Relaxed structures: Au

In pure Au, one Au atom in 32 was replaced by Na or Re. All runs used one cell of 32 atoms, in which the atoms and the lattice relaxed.

Na substituting for Au in Au (Im-3m), 1 in 32, relaxed in r2SCAN:
{"group": "Fm-3m", "cell": {"a": 13.128}, "sites": [["Au", "4b", 0, 0, 0.5], ["Au", "8c", 0.25, 0.25, 0.25], ["Au", "24d", 0, 0.25, 0.25], ["Au", "24e", 0, 0, 0.2464], ["Au", "32f", 0.1242, 0.1242, 0.3758], ["Au", "32f", 0.1265, 0.1265, 0.1265], ["Na", "4a", 0, 0, 0]]}

Na substituting for Au in Au (Im-3m), 1 in 32, relaxed in PBEsol:
{"group": "Fm-3m", "cell": {"a": 12.992}, "sites": [["Au", "4b", 0, 0, 0.5], ["Au", "8c", 0.25, 0.25, 0.25], ["Au", "24d", 0, 0.25, 0.25], ["Au", "24e", 0, 0, 0.2473], ["Au", "32f", 0.1244, 0.1244, 0.3756], ["Au", "32f", 0.1264, 0.1264, 0.1264], ["Na", "4a", 0, 0, 0]]}

Re substituting for Au in Au (Im-3m), 1 in 32, spin-polarized, relaxed in r2SCAN:
{"group": "Fm-3m", "cell": {"a": 13.103}, "sites": [["Au", "4b", 0, 0, 0.5], ["Au", "8c", 0.25, 0.25, 0.25], ["Au", "24d", 0, 0.25, 0.25], ["Au", "24e", 0, 0, 0.2489], ["Au", "32f", 0.1237, 0.1237, 0.1237], ["Au", "32f", 0.1247, 0.1247, 0.3753], ["Re", "4a", 0, 0, 0]]}

Re substituting for Au in Au (Im-3m), 1 in 32, spin-polarized, relaxed in PBEsol:
{"group": "Fm-3m", "cell": {"a": 12.96}, "sites": [["Au", "4b", 0, 0, 0.5], ["Au", "8c", 0.25, 0.25, 0.25], ["Au", "24d", 0, 0.25, 0.25], ["Au", "24e", 0, 0, 0.2478], ["Au", "32f", 0.124, 0.124, 0.124], ["Au", "32f", 0.1245, 0.1245, 0.3755], ["Re", "4a", 0, 0, 0]]}
